Relaxed structures: Pm-3m KZnF3(100) on P4/nmm CaHI(001)

1 cell of KZnF3(100) on 1 of CaHI(001), with [001] along [100]; the film is strained by −0.6% and −0.6% in the plane and +0.7% along its normal. The learned potential PET-MAD placed the film on the substrate, for up to three pairs of terminations. DFT then relaxed up to 6 Å on each side of the interface, with the rest of the substrate held and the rest of the film rigid, and the same atoms of each slab alone.

The interface (6 Ca, 15 F, 6 H, 6 I, 5 K and 5 Zn atoms), relaxed in r2SCAN+rVV10:
43
Lattice="4.0116 0 0 0 4.0116 0 0 0 57.6" pbc="T T F"
I 2.009 4.011 6.641
Ca 0.002 2.004 8.234
H 0.002 0 9.447
H 2.004 2.005 9.447
Ca 2.006 0 10.658
I 0 2.006 12.23
I 2.006 0 15.415
Ca 0 2.006 16.987
H 0 0 18.202
H 2.006 2.006 18.202
Ca 2.006 0 19.416
I 0 2.006 20.988
I 2.006 0 24.173
Ca 4.011 2.006 25.747
H 4.01 0 26.962
H 2.004 2.006 26.962
Ca 2.004 0 28.179
I 4.01 2.006 29.732
F 4.006 0.006 32.693
F 2.001 2.012 32.694
Zn 4.006 2.012 32.757
K 2.001 0.005 34.695
F 4.007 2.012 34.746
F 4.007 0.006 36.761
F 2.001 2.013 36.761
Zn 4.007 2.012 36.772
K 2.002 0.005 38.788
F 4.008 2.01 38.788
F 4.008 0.005 40.819
F 2.002 2.01 40.819
Zn 4.008 2.01 40.819
K 2.002 0.005 42.849
F 4.008 2.01 42.849
F 4.008 0.005 44.879
F 2.002 2.01 44.879
Zn 4.008 2.01 44.879
K 2 0.001 46.87
F 4.007 2.009 46.903
F 4.004 0.005 48.9
F 2 2.008 48.9
Zn 4.004 2.01 48.941
K 1.999 0.003 50.784
F 4.003 2.009 50.943

The strained slab of Pm-3m KZnF3(100) alone (15 F, 5 K and 5 Zn atoms), relaxed in r2SCAN+rVV10:
25
Lattice="4.0116 0 0 0 4.0116 0 0 0 32" pbc="T T F"
F 4.007 0.003 6.867
F 2.001 2.008 6.867
Zn 4.007 2.008 6.952
K 2.003 0.002 8.875
F 4.007 2.008 8.937
F 4.007 0.002 10.947
F 2.002 2.007 10.946
Zn 4.008 2.007 10.96
K 2.003 0.001 12.975
F 4.009 2.007 12.975
F 4.009 0.001 15.006
F 2.003 2.007 15.006
Zn 4.009 2.007 15.006
K 2.003 0.001 17.036
F 4.009 2.007 17.036
F 4.009 0.001 19.066
F 2.003 2.007 19.066
Zn 4.009 2.007 19.066
F 4.008 2.006 21.09
K 2.001 4.009 21.057
F 4.006 0.001 23.087
F 2.001 2.004 23.087
Zn 4.005 2.006 23.128
K 2 4.011 24.971
F 4.004 2.005 25.13

The interface (6 Ca, 15 F, 6 H, 6 I, 5 K and 5 Zn atoms), relaxed in r2SCAN+rVV10:
43
Lattice="4.0116 0 0 0 4.0116 0 0 0 57.6" pbc="T T F"
I 2.009 4.011 6.561
Ca 0.002 2.004 8.153
H 0.002 0 9.366
H 2.004 2.005 9.366
Ca 2.006 0 10.578
I 0 2.006 12.15
I 2.006 0 15.335
Ca 0 2.006 16.907
H 0 0 18.121
H 2.006 2.006 18.121
Ca 2.006 0 19.336
I 0 2.006 20.908
I 2.006 0 24.093
Ca 4.006 2.006 25.664
H 4.003 0.001 26.879
H 1.997 2.007 26.876
Ca 1.995 0.001 28.084
I 3.996 2.007 29.67
F 1.823 2.015 32.773
K 3.82 0.01 32.939
F 1.814 0.01 34.819
Zn 1.815 2.015 34.765
F 3.821 2.015 34.82
K 3.817 0.009 36.832
F 1.812 2.015 36.806
F 1.811 0.009 38.827
Zn 1.811 2.015 38.827
F 3.817 2.015 38.827
K 3.817 0.009 40.857
F 1.811 2.015 40.857
F 1.811 0.009 42.888
Zn 1.811 2.015 42.888
F 3.817 2.015 42.888
K 3.817 0.009 44.918
F 1.811 2.015 44.918
F 1.807 0.011 46.94
Zn 1.808 2.017 46.935
F 3.813 2.015 46.942
K 3.812 0.009 49.023
F 1.808 2.015 48.959
F 1.804 0.012 51.023
Zn 1.804 2.018 50.951
F 3.809 2.015 51.019

The strained slab of Pm-3m KZnF3(100) alone (15 F, 5 K and 5 Zn atoms), relaxed in r2SCAN+rVV10:
25
Lattice="4.0116 0 0 0 4.0116 0 0 0 32" pbc="T T F"
F 1.789 2.015 6.87
K 3.795 0.008 7.03
F 1.79 0.01 8.914
Zn 1.79 2.016 8.87
F 3.796 2.013 8.913
K 3.799 0.009 10.942
F 1.792 2.015 10.909
F 1.793 0.011 12.934
Zn 1.793 2.017 12.934
F 3.799 2.017 12.934
K 3.799 0.011 14.964
F 1.793 2.017 14.964
F 1.793 0.011 16.994
Zn 1.793 2.017 16.994
F 3.799 2.017 16.994
K 3.799 0.011 19.025
F 1.793 2.017 19.025
F 1.789 0.012 21.047
Zn 1.79 2.018 21.042
F 3.796 2.017 21.049
K 3.795 0.011 23.13
F 1.79 2.016 23.066
F 1.786 0.014 25.13
Zn 1.786 2.019 25.058
F 3.791 2.016 25.126
